Relaxed structures from a DFT study of an O vacancy near the interface of amorphous HfO2 on amorphous InGaZn4O7

They can include metastable forms and reference structures, such as a clean host or a free molecule. Learned potentials proposed many of the starting structures, and made any amorphous part.

A periodic cell (Ga11Hf40In11O156Zn44, charge +2), relaxed in r2SCAN:
262
Lattice="11 0 0 0 11 0 0 0 26.5684" pbc="T T T"
O 4.346 8.537 0.113
O 10.878 7.017 0.54
O 2.87 6.424 0.671
In 1.54 2.472 0.934
O 9.748 9.437 0.858
O 6.734 8.923 0.959
Zn 7.369 7.09 1.164
O 1.901 9.979 1.197
Zn 0.116 10.75 1.192
O 6.232 5.501 1.303
Zn 6.141 1.532 1.521
O 1.163 4.424 1.463
Zn 2.849 8.335 1.46
O 5.099 10.888 1.518
In 8.038 10.353 1.669
Zn 4.457 5.995 1.904
O 10.906 1.52 2.079
Zn 3.303 0.005 2.173
O 5.402 3.1 2.248
Zn 10.175 7.839 2.186
O 7.913 1.259 2.483
O 2.637 1.776 2.572
Zn 5.493 9.096 2.581
O 8.886 4.035 2.678
Zn 6.903 4.239 2.666
O 8.436 7.218 2.801
O 4.19 7.74 2.839
Ga 9.358 2.299 2.856
Zn 1.498 5.128 3.198
O 3.524 5.335 3.532
In 3.833 3.172 3.648
O 0.13 6.471 3.621
O 7.021 9.857 3.61
Zn 1.027 1.832 3.807
O 10.276 9.154 3.887
O 4.003 10.512 4.008
In 9.03 5.652 4.115
Zn 5.806 0.189 4.395
O 1.788 3.526 4.424
O 2.194 8.325 4.521
O 10.037 1.849 4.58
O 7.043 4.838 4.551
Ga 3.602 6.962 4.609
Zn 8.237 8.689 4.555
Ga 0.412 7.918 4.748
Zn 10.186 10.898 4.771
O 5.105 2.058 4.952
O 1.288 0.24 5.115
Ga 2.752 9.977 5.182
Zn 6.446 3.332 5.527
O 5.073 7.37 5.644
O 8.277 7.131 5.671
O 10.071 4.936 5.846
Zn 1.083 4.673 5.887
Zn 6.52 6.113 6.067
O 8.891 10.308 6.095
Zn 9.611 3.047 6.163
O 2.444 6.087 6.18
O 6.014 10.839 6.375
Ga 1.201 1.337 6.649
O 0.115 7.904 6.556
Zn 4.697 1.327 6.724
O 7.81 2.385 6.726
Zn 5.375 8.955 6.715
Ga 7.714 0.464 6.928
O 0.524 3.006 6.924
O 5.371 4.489 6.861
O 3.305 9.432 6.888
In 9.481 6.553 7.327
O 2.884 1.093 7.359
Zn 10.264 9.545 7.398
Zn 3.723 5.288 7.468
Zn 2.011 7.677 7.526
O 0.036 0.351 7.681
O 7.647 5.497 7.967
O 6.36 8.332 8.315
In 6.575 3.659 8.443
O 5.234 2.016 8.477
Ga 2.68 10.456 8.458
O 7.704 0.264 8.741
Zn 0.67 3.896 8.721
O 10.714 5.579 8.729
O 9.414 8.376 8.749
O 3.477 6.91 8.808
O 1.405 9.135 8.78
O 2.634 4.158 8.86
Zn 3.329 2.363 9.197
Ga 0.231 0.944 9.43
Zn 4.645 8.358 9.409
Zn 5.749 0.537 9.6
In 6.757 6.466 9.583
O 4.197 10.248 9.586
O 2.045 0.794 9.794
O 10.684 2.622 9.804
In 7.722 9.348 9.786
O 5.347 4.913 10.015
In 10.955 8.962 10.329
Zn 8.258 1.365 10.427
O 7.362 3.133 10.417
In 3.286 5.533 10.432
O 10.101 10.899 10.38
Ga 10.292 5.936 10.46
O 6.06 8.009 10.819
O 8.437 6.144 10.872
O 4.073 2.112 11.034
O 0.555 7.125 11.073
O 6.898 10.995 11.086
Zn 5.569 3.377 11.373
In 3.322 0.006 11.52
O 8.939 8.884 11.495
Zn 8.415 4.295 11.637
O 10.413 4.578 11.726
Zn 10.762 2.653 11.76
O 1.576 9.816 11.909
O 2.282 4.621 12.06
O 3.707 6.911 12.078
Zn 2.068 7.98 12.191
Zn 9.394 10.652 12.236
O 9.073 1.63 12.289
Zn 2.739 2.698 12.379
Zn 8.293 7.406 12.543
Ga 5.172 7.968 12.511
O 4.69 9.742 12.572
Zn 6.346 10.808 12.93
O 1.018 1.846 12.95
Zn 0.558 5.484 13.064
O 5.137 4.042 13.169
O 6.523 7.074 13.412
O 3.719 0.948 13.463
O 8.166 4.146 13.566
Zn 3.477 5.158 13.595
Zn 1.023 10.891 13.674
O 6.522 1.64 13.777
Ga 8.247 2.311 13.845
O 1.371 7.152 13.791
O 9.523 6.709 13.899
O 10.179 10.012 13.874
Zn 6.468 5.13 13.973
Zn 10.727 8.167 14.328
O 7.117 9.635 14.294
O 2.946 3.232 14.38
O 10.912 4.311 14.631
Zn 4.052 10.275 14.599
Hf 4.79 2.257 14.674
O 4.474 8.254 14.777
O 2.149 9.749 14.883
Hf 1.117 2.73 14.954
O 9.262 1.571 15.189
Hf 9.261 5.295 15.343
O 3.097 5.78 15.42
Hf 2.545 7.735 15.449
Hf 8.701 10.391 15.359
Hf 6.467 7.894 15.52
O 0.945 0.901 15.58
O 7.24 5.949 15.606
O 4.738 0.732 16.045
O 5.094 3.794 16.058
O 8.419 8.413 16.135
O 8.149 3.817 16.247
O 0.602 8 16.174
O 7.505 0.498 16.586
O 10.207 10.07 16.604
O 1.813 3.336 16.782
Hf 1.271 10.321 16.834
O 5.365 6.611 17.03
O 5.84 9.147 17.03
Hf 3.38 4.629 17.084
O 9.785 6.086 17.138
Hf 8.695 2.124 17.227
O 2.855 8.82 17.224
Hf 6.568 4.778 17.375
Hf 10.028 8.119 17.451
Hf 5.814 0.11 17.673
O 10.226 3.547 17.986
O 1.909 0.733 18.072
O 2.921 6.25 18.243
Hf 4.441 7.978 18.188
O 10.112 1.093 18.332
O 7.225 2.924 18.371
Hf 0.9 2.347 18.493
O 4.874 4.325 18.525
O 0.266 9.482 18.625
O 7.663 5.905 18.774
O 8.711 8.74 18.967
O 4.731 9.904 19.011
O 7.479 0.366 19.068
Hf 9.575 5.127 19.135
O 5.045 1.517 19.243
O 2.35 3.803 19.163
O 0.278 6.949 19.343
Hf 9.337 10.697 19.595
O 5.571 7.384 19.834
Hf 1.847 5.726 19.964
Hf 4.168 3.243 20.076
Hf 7.611 7.625 20.222
Hf 1.073 8.822 20.289
Hf 7.208 2.041 20.351
O 8.675 3.66 20.376
O 0.676 1.993 20.515
O 0.056 4.617 20.512
O 2.761 7.604 20.565
O 2.398 10.34 20.634
Hf 4.361 10.983 20.601
O 8.982 6.409 20.918
O 8.993 1.227 20.959
O 10.917 10.446 21.021
O 5.853 3.43 21.147
O 3.454 5.012 21.225
O 3.325 1.683 21.279
O 8.36 9.551 21.389
O 6.169 0.492 21.463
Hf 10.137 2.922 21.514
Hf 4.661 7.312 21.669
Hf 1.587 0.75 21.882
O 4.702 9.384 21.89
O 6.698 7.9 22.13
O 0.021 8.219 22.055
O 1.286 6.058 22.263
Hf 10.199 6.227 22.49
O 5.76 5.806 22.693
Hf 6.564 9.945 22.698
Hf 9.88 10.021 22.76
O 7.53 2.469 22.929
O 1.197 3.226 22.939
O 10.705 1.06 22.985
O 9.817 4.342 22.991
Hf 6.136 3.884 23.15
Hf 2.567 4.604 23.059
O 1.803 9.876 23.17
O 4.162 3.361 23.431
O 3.511 7.292 23.376
Hf 1.561 7.874 23.45
O 8.948 7.527 23.587
O 8.228 10.683 23.771
O 2.23 1.164 23.966
Hf 7.015 6.93 24.111
O 5.7 0.349 24.238
O 7.53 4.88 24.491
O 0.114 6.685 24.528
O 6.122 8.749 24.522
Hf 0.344 2.207 24.571
O 10.697 9.543 24.617
Hf 7.561 1.381 24.663
Hf 4.079 1.811 24.811
Zn 9.233 4.142 24.859
O 2.494 5.473 24.87
O 9.342 2.177 25.117
O 5.981 2.832 25.226
Hf 1.877 10.403 25.201
O 5.464 6.11 25.323
O 2.058 8.37 25.343
Hf 3.803 7.075 25.468
O 0.135 3.971 25.602
Hf 9.869 7.969 25.6
O 3.705 10.957 25.73
O 8.118 7.129 25.94
O 0.747 0.897 26.113
O 3.036 2.754 26.12
Hf 5.566 10.03 26.09
Zn 6.2 4.536 26.186
Hf 1.094 5.595 26.394
O 7.127 0.471 26.515

A periodic cell (Ga11Hf40In11O156Zn44), relaxed in r2SCAN:
262
Lattice="11 0 0 0 11 0 0 0 26.5684" pbc="T T T"
O 4.475 8.559 0.025
O 3.01 6.428 0.575
O 0.04 7.129 0.652
In 1.533 2.542 0.819
O 6.785 8.97 0.916
O 9.728 9.491 0.979
Zn 0.128 10.837 1.034
O 1.937 9.988 1.061
O 6.163 5.566 1.227
Zn 7.34 7.116 1.188
O 1.3 4.485 1.436
Zn 2.929 8.362 1.369
Zn 5.878 1.829 1.455
O 5.228 10.982 1.476
In 7.981 10.522 1.619
Zn 3.343 0.049 2.05
O 10.863 1.599 1.979
Zn 4.423 5.962 1.969
O 7.783 1.485 2.233
Zn 10.18 7.921 2.281
O 2.644 1.83 2.431
O 5.327 3.32 2.501
O 8.882 4.149 2.629
Zn 5.552 9.121 2.577
Ga 9.291 2.386 2.744
Zn 6.906 4.376 2.662
O 8.413 7.266 2.801
O 4.216 7.791 2.793
Zn 1.434 5.172 3.205
O 3.423 5.417 3.573
O 7.047 9.973 3.582
Zn 0.973 1.837 3.687
O 0.098 6.51 3.655
In 3.719 3.217 3.75
O 10.281 9.174 3.936
O 3.987 10.544 3.903
In 9.019 5.71 4.129
Zn 5.767 0.257 4.372
O 1.687 3.525 4.392
O 9.94 1.883 4.473
O 2.187 8.365 4.493
O 7.056 4.894 4.572
Ga 3.579 7.019 4.602
Zn 8.222 8.755 4.551
Zn 10.157 10.955 4.713
Ga 0.42 7.943 4.79
O 5.034 2.063 4.991
O 1.279 0.307 5.052
Ga 2.749 10.033 5.119
Zn 6.382 3.369 5.469
O 5.067 7.408 5.611
O 8.271 7.197 5.673
O 10.05 4.96 5.848
Zn 1.049 4.689 5.895
Zn 9.568 3.064 6.091
Zn 6.512 6.151 6.074
O 8.879 10.357 6.063
O 2.404 6.108 6.193
O 5.993 10.854 6.358
Ga 1.188 1.353 6.619
O 0.117 7.929 6.592
O 7.771 2.412 6.698
Zn 5.36 8.982 6.691
Zn 4.681 1.339 6.757
O 3.286 9.481 6.838
Ga 7.687 0.5 6.894
O 0.463 3 6.908
O 5.352 4.51 6.851
In 9.47 6.56 7.321
Zn 10.206 9.571 7.342
O 2.857 1.123 7.368
Zn 3.696 5.28 7.448
Zn 2.002 7.672 7.537
O 0.082 0.317 7.687
O 7.647 5.508 7.939
O 6.35 8.331 8.289
In 6.606 3.639 8.387
Ga 2.682 10.466 8.434
O 5.218 2.029 8.511
O 7.715 0.275 8.716
Zn 0.64 3.88 8.702
O 10.69 5.566 8.741
O 9.402 8.4 8.728
O 3.474 6.896 8.807
O 1.481 9.101 8.844
O 2.602 4.152 8.852
Zn 3.312 2.369 9.2
Ga 0.253 0.936 9.43
Zn 4.633 8.357 9.353
Zn 5.789 0.52 9.554
In 6.729 6.444 9.552
O 4.223 10.257 9.559
O 2.061 0.785 9.807
In 7.704 9.34 9.753
O 10.726 2.608 9.87
O 5.327 4.908 10.029
In 10.917 8.933 10.256
Zn 8.284 1.383 10.385
O 7.364 3.132 10.416
In 3.272 5.503 10.414
O 10.128 10.889 10.392
Ga 10.276 5.902 10.469
O 6.058 8.015 10.795
O 8.418 6.132 10.875
O 6.931 0.001 11.082
O 4.008 2.155 11.078
O 0.527 7.119 11.076
Zn 5.554 3.371 11.331
In 3.381 0.031 11.479
O 8.921 8.879 11.492
Zn 8.402 4.279 11.629
Zn 10.793 2.641 11.825
O 10.403 4.57 11.774
O 1.642 9.848 11.93
O 2.252 4.629 12.105
O 3.705 6.897 12.114
Zn 2.074 7.983 12.075
Zn 9.349 10.643 12.211
O 9.091 1.632 12.275
Ga 5.169 7.989 12.442
Zn 2.701 2.701 12.46
Zn 8.248 7.389 12.494
O 4.706 9.764 12.589
Zn 6.373 10.8 12.915
Zn 0.6 5.526 13.034
O 0.965 1.852 13.189
O 5.142 4.044 13.158
O 6.467 7.094 13.43
O 3.706 0.985 13.483
Zn 1.029 10.865 13.542
O 8.185 4.155 13.588
Zn 3.517 5.215 13.556
O 1.334 7.28 13.73
O 6.53 1.632 13.768
Ga 8.247 2.309 13.804
O 9.477 6.742 13.882
O 10.186 10.06 13.881
Zn 6.469 5.129 13.975
Zn 10.67 8.199 14.286
O 7.128 9.632 14.318
O 2.964 3.277 14.446
Zn 4.038 10.364 14.632
Hf 4.813 2.295 14.655
O 10.985 4.408 14.702
O 4.43 8.397 14.857
O 2.04 10.033 15.029
O 9.245 1.544 15.145
Hf 1.144 2.842 15.104
Hf 9.268 5.343 15.324
O 3.084 5.939 15.36
Hf 2.482 7.873 15.358
Hf 8.717 10.381 15.371
Hf 6.472 7.913 15.494
O 7.247 5.962 15.619
O 4.789 0.785 16.048
O 5.167 3.867 15.976
O 0.554 7.975 16.137
O 8.227 3.826 16.236
O 8.426 8.399 16.156
O 0.754 1.325 16.287
O 7.578 0.472 16.638
O 10.2 10.071 16.666
O 1.977 3.542 16.894
Hf 3.503 4.856 17.028
O 5.282 6.539 16.985
O 5.881 9.121 17.041
Hf 1.258 10.394 16.996
Hf 8.807 2.122 17.157
O 9.772 6.071 17.155
O 2.79 8.8 17.209
Hf 6.607 4.683 17.329
Hf 10.039 8.083 17.462
Hf 5.841 0.108 17.682
O 10.309 3.521 18.001
Hf 4.423 7.99 18.106
O 2.086 0.631 18.311
O 7.237 2.784 18.264
O 10.107 1.056 18.37
Hf 1.002 2.287 18.403
O 2.969 6.254 18.41
O 4.888 4.267 18.47
O 7.649 5.763 18.745
O 0.28 9.416 18.681
O 4.615 9.92 18.917
O 7.387 0.17 19.123
Hf 9.587 5.072 19.143
O 8.727 8.605 19.067
O 5.072 1.509 19.223
O 2.271 3.735 19.402
O 0.265 6.835 19.376
Hf 9.322 10.648 19.504
O 5.517 7.433 19.778
Hf 4.192 3.245 20.059
Hf 1.804 5.629 20.11
Hf 7.548 7.435 20.194
Hf 7.154 1.986 20.301
O 8.675 3.54 20.279
Hf 0.909 8.733 20.443
O 0.574 1.884 20.481
Hf 4.274 10.943 20.535
O 10.936 4.612 20.701
O 2.294 10.274 20.741
O 2.581 7.547 20.778
O 8.879 1.041 20.895
O 8.963 6.259 20.915
O 5.914 3.524 21.067
O 10.53 10.113 21.104
O 3.35 1.675 21.19
O 3.625 5.074 21.263
O 6.018 0.587 21.455
Hf 10.002 2.661 21.51
Hf 4.513 7.284 21.56
O 7.537 8.804 21.655
O 4.76 9.309 21.81
Hf 1.621 0.807 21.909
O 10.911 7.845 22.143
O 1.376 5.799 22.348
O 6.195 6.318 22.305
Hf 10.217 5.817 22.419
O 7.768 2.614 22.622
Hf 6.484 10.143 22.742
O 1.712 3.038 22.861
Hf 6.581 4.209 22.923
O 10.839 1.08 22.981
O 1.345 9.678 23.119
Hf 10.053 9.881 23.119
O 10.292 3.855 23.155
Hf 2.865 4.54 23.156
O 3.628 7.191 23.345
O 8.3 10.913 23.429
O 8.37 5.532 23.485
Hf 1.565 7.613 23.466
O 4.675 3.57 23.577
O 2.49 0.831 23.808
O 8.933 8.357 23.96
O 5.745 0.598 24.222
Hf 7.272 7.158 24.185
O 6.098 8.861 24.388
Hf 0.497 2.444 24.507
Hf 7.75 1.51 24.622
O 0.032 6.758 24.595
Hf 4.106 1.889 24.823
O 2.461 5.645 24.804
O 7.224 3.597 24.911
Zn 9.161 4.153 24.903
O 5.695 6.027 25.019
O 10.798 9.772 25.044
O 9.534 2.076 25.104
O 2.263 8.367 25.223
Hf 1.908 10.392 25.169
Hf 3.988 7.075 25.42
O 2.433 2.958 25.46
O 0 4.12 25.688
O 3.754 0.085 25.823
Hf 9.909 8.116 25.824
O 0.861 0.971 26.044
O 8.227 6.982 25.983
Hf 5.61 10.174 26.09
O 7.379 0.31 26.232
Zn 5.98 4.389 26.235
O 5.182 2.589 26.323
Hf 1.119 5.666 26.388

A periodic cell (Ga11Hf40In11O156Zn44, charge +2), relaxed in r2SCAN:
262
Lattice="11 0 0 0 11 0 0 0 26.5684" pbc="T T T"
O 4.499 8.57 0.076
O 3.042 6.449 0.582
O 0.059 7.141 0.674
In 1.537 2.568 0.832
O 6.81 8.985 0.938
O 9.742 9.511 1.004
Zn 0.139 10.851 1.018
Zn 7.375 7.125 1.137
O 1.952 10.007 1.088
O 6.185 5.579 1.235
Zn 2.933 8.371 1.354
O 5.258 0.004 1.517
Zn 5.9 1.857 1.458
O 1.327 4.508 1.458
In 7.995 10.547 1.617
Zn 3.362 0.069 2.045
O 10.873 1.61 2.006
Zn 4.439 5.985 1.965
O 7.799 1.498 2.258
Zn 10.187 7.936 2.283
O 2.653 1.85 2.445
O 5.358 3.33 2.548
Zn 5.576 9.127 2.555
O 8.896 4.159 2.666
Zn 6.923 4.407 2.667
Ga 9.306 2.396 2.76
O 8.421 7.27 2.803
O 4.229 7.813 2.82
Zn 1.452 5.196 3.217
O 3.437 5.444 3.596
O 7.056 9.986 3.598
Zn 0.988 1.851 3.692
In 3.722 3.236 3.742
O 0.108 6.515 3.691
O 3.973 10.575 3.922
O 10.279 9.185 3.965
In 9.024 5.728 4.14
Zn 5.757 0.256 4.366
O 1.706 3.536 4.418
O 9.946 1.893 4.498
O 2.189 8.379 4.539
Zn 8.22 8.753 4.535
O 7.062 4.907 4.597
Ga 3.609 7.069 4.577
Zn 10.149 10.966 4.733
Ga 0.42 7.954 4.813
O 5.02 2.076 5.008
O 1.281 0.33 5.069
Ga 2.746 10.057 5.134
Zn 6.361 3.383 5.46
O 8.261 7.215 5.688
O 5.048 7.419 5.665
Zn 1.032 4.705 5.907
O 10.031 4.972 5.87
Zn 9.552 3.078 6.098
Zn 6.505 6.165 6.08
O 8.876 10.395 6.094
O 2.364 6.112 6.247
O 5.99 10.869 6.362
Ga 1.181 1.376 6.627
O 0.091 7.944 6.608
O 7.753 2.436 6.712
Zn 5.352 9.007 6.724
Zn 4.667 1.334 6.759
Ga 7.672 0.521 6.918
O 0.452 3.016 6.915
O 5.336 4.524 6.857
O 3.295 9.536 6.854
In 9.451 6.583 7.335
O 2.846 1.167 7.393
Zn 10.188 9.584 7.368
Zn 3.689 5.307 7.458
Zn 1.973 7.665 7.565
O 0.092 0.321 7.687
O 7.613 5.537 7.964
O 6.338 8.365 8.327
In 6.57 3.672 8.401
Ga 2.657 10.488 8.444
O 5.218 2.044 8.497
O 7.689 0.294 8.733
Zn 0.629 3.908 8.708
O 10.675 5.592 8.738
O 3.482 6.92 8.826
O 9.389 8.412 8.753
O 1.466 9.113 8.837
O 2.592 4.174 8.872
Zn 3.3 2.383 9.197
Ga 0.223 0.951 9.426
Zn 4.618 8.389 9.409
Zn 5.738 0.561 9.601
In 6.713 6.482 9.581
O 4.186 10.279 9.579
O 2.026 0.798 9.819
O 10.671 2.624 9.814
In 7.701 9.37 9.784
O 5.324 4.922 10.02
In 10.938 8.969 10.296
Zn 8.253 1.378 10.406
O 7.349 3.143 10.397
In 3.269 5.535 10.43
O 10.092 10.902 10.375
Ga 10.261 5.944 10.467
O 6.032 8.022 10.831
O 8.405 6.153 10.871
O 4.039 2.13 11.04
O 6.888 0.003 11.081
O 0.523 7.138 11.071
Zn 5.549 3.378 11.339
In 3.304 0.013 11.507
O 8.92 8.9 11.506
Zn 8.392 4.295 11.617
O 10.391 4.582 11.731
Zn 10.755 2.657 11.769
O 1.556 9.835 11.936
O 2.261 4.626 12.071
O 3.671 6.914 12.097
Zn 2.032 7.989 12.162
Zn 9.405 10.654 12.241
O 9.068 1.624 12.267
Zn 2.709 2.699 12.394
Zn 8.247 7.414 12.518
Ga 5.136 7.975 12.51
O 4.673 9.758 12.586
Zn 6.351 10.789 12.92
O 0.982 1.871 13.017
Zn 0.575 5.468 13.043
O 5.121 4.037 13.149
O 6.483 7.063 13.409
O 3.668 0.966 13.455
O 8.166 4.137 13.555
Zn 3.477 5.166 13.59
O 6.508 1.628 13.749
Zn 1.015 10.923 13.68
Ga 8.233 2.297 13.811
O 1.317 7.172 13.773
Zn 6.462 5.112 13.95
O 9.473 6.723 13.884
O 10.171 10.03 13.917
Zn 10.678 8.17 14.301
O 7.111 9.603 14.295
O 2.937 3.253 14.396
Hf 4.779 2.256 14.644
Zn 4.035 10.295 14.597
O 10.938 4.335 14.655
O 4.442 8.261 14.773
O 2.117 9.808 14.91
Hf 1.127 2.752 15.015
O 9.257 1.552 15.146
Hf 9.266 5.313 15.319
O 3.064 5.821 15.415
Hf 2.499 7.776 15.391
Hf 8.678 10.358 15.373
Hf 6.455 7.865 15.495
O 7.235 5.924 15.593
O 0.887 0.938 15.686
O 4.741 0.724 16.005
O 5.107 3.803 16.006
O 8.195 3.811 16.22
O 0.536 8.05 16.164
O 8.398 8.379 16.166
O 7.499 0.516 16.542
O 1.898 3.347 16.846
O 10.096 10.079 16.757
Hf 1.225 10.309 16.873
O 5.328 6.549 16.991
O 5.836 9.12 16.999
Hf 8.745 2.115 17.148
Hf 3.41 4.703 17.075
O 9.771 6.066 17.14
O 2.804 8.766 17.193
Hf 6.572 4.698 17.316
Hf 10.003 8.07 17.49
Hf 5.81 0.094 17.644
O 10.313 3.537 17.973
O 1.941 0.674 18.12
Hf 4.423 7.962 18.111
O 10.155 1.111 18.289
O 7.217 2.817 18.271
O 2.949 6.221 18.363
Hf 0.952 2.313 18.525
O 4.879 4.273 18.481
O 0.267 9.421 18.685
O 7.649 5.76 18.757
O 4.614 9.904 18.913
O 7.455 0.197 19.013
Hf 9.592 5.056 19.141
O 8.705 8.612 19.131
O 5.075 1.491 19.204
O 2.314 3.761 19.328
O 0.276 6.846 19.379
Hf 9.393 10.657 19.427
O 5.529 7.426 19.778
Hf 4.223 3.243 20.078
Hf 1.825 5.647 20.095
Hf 7.55 7.386 20.211
Hf 7.181 1.961 20.262
O 8.695 3.53 20.268
Hf 0.926 8.745 20.435
O 0.588 1.884 20.527
Hf 4.292 10.934 20.528
O 10.967 4.6 20.691
O 2.628 7.551 20.729
O 2.288 10.309 20.703
O 8.92 1.028 20.832
O 8.996 6.242 20.911
O 5.944 3.472 21.077
O 10.507 10.085 21.093
O 3.372 1.675 21.186
O 3.631 5.056 21.25
O 6.083 0.528 21.402
Hf 9.974 2.655 21.55
Hf 4.537 7.297 21.562
O 4.728 9.334 21.828
Hf 1.66 0.808 21.949
O 7.364 8.516 21.904
O 10.953 7.851 22.158
O 6.15 6.198 22.302
O 1.409 5.817 22.351
Hf 10.259 5.819 22.408
O 7.856 2.601 22.612
Hf 6.454 10.14 22.783
O 1.755 3.047 22.884
Hf 6.606 4.192 22.922
O 10.863 1.081 22.999
O 1.378 9.71 23.113
Hf 10.106 9.903 23.129
O 10.333 3.866 23.171
Hf 2.9 4.56 23.159
O 3.648 7.204 23.34
O 8.305 10.892 23.393
O 8.403 5.543 23.47
Hf 1.591 7.626 23.485
O 4.7 3.569 23.587
O 2.531 0.846 23.834
Hf 7.3 7.21 24.049
O 8.998 8.38 23.957
O 5.76 0.606 24.216
O 6.064 8.867 24.439
Hf 0.526 2.469 24.521
Hf 7.796 1.503 24.604
O 0.076 6.771 24.627
O 2.503 5.67 24.815
Hf 4.131 1.92 24.857
O 7.253 3.586 24.896
Zn 9.183 4.174 24.9
O 5.741 6.06 25
O 9.565 2.079 25.11
O 10.845 9.784 25.068
O 2.319 8.4 25.225
Hf 1.939 10.412 25.188
Hf 4.044 7.103 25.415
O 2.457 2.978 25.488
O 0.023 4.132 25.712
Hf 9.923 8.121 25.826
O 3.783 0.114 25.866
O 8.226 7.03 25.928
O 0.886 0.994 26.069
Hf 5.627 10.182 26.109
O 7.396 0.322 26.232
Zn 6.017 4.434 26.199
O 5.212 2.633 26.349
Hf 1.149 5.688 26.393
